Relaxed surfaces of Ca6VO8 (Fm-3m)

Miller indices refer to the conventional cell with roughly a = 9.5 Å. A slab's termination, or an adsorbate's site, needn't be the most stable one. Unless it was free, the lattice is the bulk crystal's, which may come from another functional.

A (100) slab (24 Ca, 32 O and 4 V atoms), relaxed in r2SCAN with the first 30 atoms held:
60
Lattice="6.6312 0 0 -0.0607 6.6309 0 0 0 31.8358" pbc="T T F"
V 0 0 12.22
Ca 3.316 0 12.22
O 1.352 1.364 12.22
O 5.192 1.426 12.22
Ca -0.03 3.315 12.22
O 1.378 5.205 12.22
O 5.218 5.266 12.22
O 0 0 14.246
O 3.316 0 14.576
Ca 1.643 1.658 14.576
Ca 4.958 1.658 14.576
O -0.03 3.315 14.576
Ca 1.612 4.973 14.576
Ca 4.928 4.973 14.576
O 3.285 3.315 14.905
Ca 3.316 0 16.931
O 4.724 1.89 16.931
O 1.933 1.951 16.931
Ca -0.03 3.315 16.931
V 3.285 3.315 16.931
O 1.846 4.741 16.931
O 4.637 4.68 16.931
O 3.285 3.315 18.956
O 3.316 0 19.286
Ca 1.643 1.658 19.286
Ca 4.958 1.658 19.286
O -0.03 3.315 19.286
Ca 1.612 4.973 19.286
Ca 4.928 4.973 19.286
O 0 0 19.615
Ca 3.316 0 7.418
Ca -0.03 3.315 7.418
O 1.991 2.009 7.528
O 4.58 4.622 7.528
O 4.695 1.918 7.611
O 1.875 4.713 7.611
V 3.285 3.315 7.794
O 3.285 3.315 9.666
O 3.316 0 9.826
O -0.03 3.315 9.826
Ca 1.614 1.629 9.855
Ca 4.974 1.643 9.867
Ca 1.597 4.988 9.867
Ca 4.956 5.002 9.855
O 0 0 10.204
V 0 0 21.644
Ca 3.316 0 21.64
O 1.345 1.358 21.645
O 5.198 1.42 21.64
Ca -0.03 3.315 21.64
O 1.372 5.211 21.64
O 5.225 5.273 21.645
O 0 0 23.72
O 3.316 0 23.938
Ca 4.926 1.689 23.928
O -0.03 3.315 23.938
Ca 1.644 4.942 23.928
Ca 1.669 1.684 23.96
Ca 4.902 4.947 23.96
O 3.285 3.315 24.169

A (110) slab (24 Ca, 32 O and 4 V atoms), relaxed in r2SCAN:
60
Lattice="6.6312 0 0 0 9.4207 0 0 0 28.2818" pbc="T T F"
Ca 4.537 2.437 7.652
Ca 1.821 6.984 7.653
O 4.501 4.585 7.905
O 1.857 4.836 7.905
O 6.245 2.268 9.086
V 3.18 4.71 9.092
Ca 6.495 4.71 9.087
O 0.113 7.152 9.086
Ca 6.494 0 9.321
O 3.191 2.804 9.283
O 3.167 6.617 9.283
O 1.722 4.672 10.606
O 4.636 4.748 10.605
Ca 1.499 2.365 10.708
Ca 4.859 7.056 10.708
Ca 4.831 2.403 10.884
Ca 1.527 7.017 10.884
O 1.298 0.009 11.029
O 5.06 9.412 11.029
Ca 3.179 0 12.452
V 6.495 0 12.51
O 6.487 1.914 12.48
O 3.149 2.353 12.484
Ca 3.179 4.71 12.46
O 3.209 7.067 12.484
O 6.503 7.507 12.48
O 1.287 0.011 13.907
O 5.071 9.41 13.908
Ca 1.492 2.373 14.103
Ca 4.866 7.048 14.103
Ca 4.808 2.337 14.179
Ca 1.55 7.083 14.179
O 1.756 4.721 14.375
O 4.602 4.699 14.375
Ca 6.495 0 15.822
O 6.465 2.357 15.798
O 3.171 2.796 15.803
V 3.179 4.71 15.772
Ca 6.494 4.71 15.83
O 3.187 6.624 15.803
O 6.524 7.063 15.798
O 1.744 4.719 17.253
O 4.613 4.701 17.253
Ca 1.515 2.307 17.398
Ca 4.842 7.114 17.398
Ca 4.814 2.345 17.573
Ca 1.543 7.075 17.573
O 5.037 0.038 17.677
O 1.321 9.383 17.676
O 6.506 1.906 18.999
Ca 3.179 4.71 18.961
O 6.483 7.515 19
Ca 3.178 0 19.194
V 6.494 0 19.191
O 2.929 2.442 19.196
O 3.428 6.979 19.196
O 1.185 0.126 20.377
O 5.172 9.295 20.377
Ca 1.22 2.275 20.629
Ca 5.137 7.146 20.629

A (210) slab (36 Ca, 48 O and 6 V atoms), relaxed in r2SCAN with the first 32 atoms held:
90
Lattice="9.4207 0 0 4.7103 10.5136 0 0 0 27.0374" pbc="T T F"
O 9.421 2.482 11.163
O 9.421 9.737 11.692
O 2.026 4.297 12.062
O 7.395 4.297 12.062
V 9.421 4.297 12.062
Ca 7.066 9.554 12.062
Ca 11.776 9.554 12.062
O 4.71 9.371 12.432
O 9.421 6.112 12.961
O 2.355 1.151 13.108
Ca 4.71 1.151 13.108
O 7.066 1.151 13.108
Ca 9.421 1.151 13.108
Ca 7.066 6.408 13.108
Ca 11.776 6.408 13.108
O 4.71 6.703 13.254
O 9.421 3.445 13.783
Ca 2.355 3.261 14.153
Ca 7.066 3.261 14.153
V 4.71 8.518 14.153
O 6.736 8.518 14.153
O 12.105 8.518 14.153
O 4.71 3.078 14.523
O 4.71 10.333 15.053
Ca 2.355 0.115 15.199
Ca 7.066 0.115 15.199
Ca 4.71 5.372 15.199
O 7.066 5.372 15.199
Ca 9.421 5.372 15.199
O 11.776 5.372 15.199
O 4.71 0.41 15.345
O 4.71 7.665 15.875
O 9.421 1.44 7.727
O 3.001 6.483 7.913
O 6.419 6.483 7.913
Ca 2.166 1.2 7.972
Ca 7.255 1.2 7.972
O 4.71 0.997 8.268
V 4.71 6.632 8.338
Ca 7.128 8.465 8.912
Ca 11.714 8.465 8.912
O 2.367 3.17 8.98
Ca 4.71 3.159 9.019
O 7.053 3.17 8.98
Ca 9.421 3.246 8.955
O 4.71 8.316 8.98
O 9.421 8.754 9.141
V 4.71 0.044 9.838
O 4.71 5.439 9.776
O 2.66 0.039 9.872
O 6.761 0.039 9.872
Ca 7.078 5.282 9.91
Ca 11.763 5.282 9.91
O 9.421 5.17 10.337
O 4.71 1.895 10.874
Ca 2.361 2.176 11.033
Ca 7.059 2.176 11.033
O 7.071 7.447 10.977
O 11.771 7.447 10.977
Ca 4.71 7.45 11.13
Ca 9.421 7.465 11.066
Ca 7.037 7.523 16.186
Ca 11.804 7.523 16.186
O 2.8 2.214 16.257
V 4.71 2.221 16.25
O 6.621 2.214 16.257
O 9.421 7.4 16.424
O 4.71 4.033 17.209
Ca 4.71 9.643 17.42
O 7.081 9.556 17.429
Ca 9.421 9.648 17.364
O 11.761 9.556 17.429
Ca 2.396 4.41 17.453
Ca 7.025 4.41 17.453
O 9.421 4.747 17.643
O 4.71 1.287 18.147
V 9.421 6.597 18.095
O 7.455 6.482 18.157
O 11.386 6.482 18.157
Ca 2.285 1.246 18.279
Ca 7.136 1.246 18.279
O 9.421 1.243 18.39
O 9.421 7.98 19.239
Ca 4.71 3.191 19.327
O 4.71 8.432 19.34
O 2.376 3.175 19.358
O 7.044 3.175 19.358
Ca 9.421 3.192 19.384
Ca 6.861 8.149 19.353
Ca 11.98 8.149 19.353

A (311) slab (48 Ca, 64 O and 8 V atoms), relaxed in r2SCAN with the first 46 atoms held:
120
Lattice="11.5205 0 0 -3.8518 12.7539 0 0 0 25.9228" pbc="T T F"
O 5.034 5 10.991
O 3.109 11.377 10.991
O 5.83 1.761 11.365
O 3.904 8.138 11.365
O 0.339 1.599 11.463
O -0.758 5.233 11.463
O -1.587 7.976 11.463
O -2.684 11.61 11.463
V 1.996 0.603 12.07
Ca 7.756 0.603 12.07
Ca 1.033 3.791 12.07
Ca 6.793 3.791 12.07
V 0.07 6.98 12.07
Ca 5.83 6.98 12.07
Ca -0.893 10.168 12.07
Ca 4.867 10.168 12.07
O 2.824 2.349 12.676
O 1.726 5.984 12.676
O 0.898 8.726 12.676
O -0.2 12.361 12.676
O 7.756 5.822 12.774
O 5.83 12.199 12.774
O 8.552 2.583 13.148
O 6.626 8.96 13.148
Ca 4.885 1.475 13.479
Ca 10.645 1.475 13.479
Ca 9.682 4.664 13.479
Ca 2.959 7.852 13.479
Ca 8.719 7.852 13.479
Ca 7.756 11.041 13.479
O 1.218 0.368 13.81
O -0.708 6.745 13.81
O 0.087 3.506 14.184
O -1.839 9.883 14.184
O 6.945 0.601 14.283
O 6.117 3.344 14.283
O 5.019 6.978 14.283
O 4.191 9.721 14.283
Ca 2.013 2.348 14.889
V 7.774 2.348 14.889
Ca 1.05 5.536 14.889
Ca 6.811 5.536 14.889
Ca 0.087 8.725 14.889
V 5.848 8.725 14.889
Ca -0.876 11.913 14.889
Ca 4.885 11.913 14.889
O 6.74 5.512 7.648
O 4.814 11.889 7.648
Ca 3.376 4.498 7.836
Ca 1.45 10.875 7.835
Ca 9.704 1.163 7.938
Ca 8.728 4.402 7.941
Ca 7.778 7.54 7.938
Ca 6.802 10.779 7.941
O -0.853 3.221 8.354
O -2.779 9.598 8.354
O 0.043 0.013 8.569
O -1.883 6.39 8.569
O 5 3.485 8.703
O 4.168 6.239 8.703
O 3.074 9.862 8.703
O 2.242 12.616 8.703
Ca 6.681 2.016 9.194
V 5.896 5.259 9.184
Ca 4.755 8.393 9.194
V 3.97 11.636 9.184
Ca 0.909 2.032 9.321
Ca -0.043 5.188 9.32
Ca -1.017 8.409 9.321
Ca -1.969 11.565 9.32
O 2.017 4.088 9.699
O 0.091 10.465 9.699
O 8.584 0.666 9.85
O 6.658 7.043 9.85
O 7.516 4.196 9.853
O 5.59 10.573 9.853
O 2.764 0.834 10.269
O 0.838 7.211 10.269
Ca 3.914 2.934 10.673
Ca 2.957 6.099 10.676
Ca 8.677 6.101 10.699
Ca 1.988 9.311 10.673
Ca 1.031 12.476 10.676
Ca 6.751 12.478 10.699
O 9.284 1.41 15.514
O 8.56 4.113 15.509
O 7.359 7.787 15.514
O 6.634 10.49 15.509
O 3.909 1.19 15.669
O 1.983 7.567 15.669
O 2.918 4.367 15.819
O 0.992 10.744 15.819
Ca 5.905 0.065 16.368
Ca 4.942 3.24 16.396
Ca 3.979 6.442 16.368
Ca 3.016 9.617 16.396
Ca -0.841 3.257 16.585
Ca -2.767 9.634 16.585
O 6.873 2.104 16.789
O 4.947 8.481 16.789
O 1.253 2.478 17.032
O 0.488 5.034 17.039
O 5.958 5.301 16.991
O -0.673 8.855 17.032
O -1.438 11.41 17.039
O 4.032 11.678 16.991
V 2.19 4.153 17.436
V 0.264 10.53 17.436
Ca 8.601 1.001 17.713
Ca 7.756 4.007 17.65
Ca 6.675 7.378 17.713
Ca 5.831 10.384 17.65
Ca 2.813 0.861 17.767
Ca 0.887 7.237 17.767
O 3.405 3.122 18.16
O 2.642 5.683 18.153
O 1.479 9.499 18.16
O 0.716 12.06 18.153
O 9.393 2.849 18.323
O 7.467 9.226 18.323
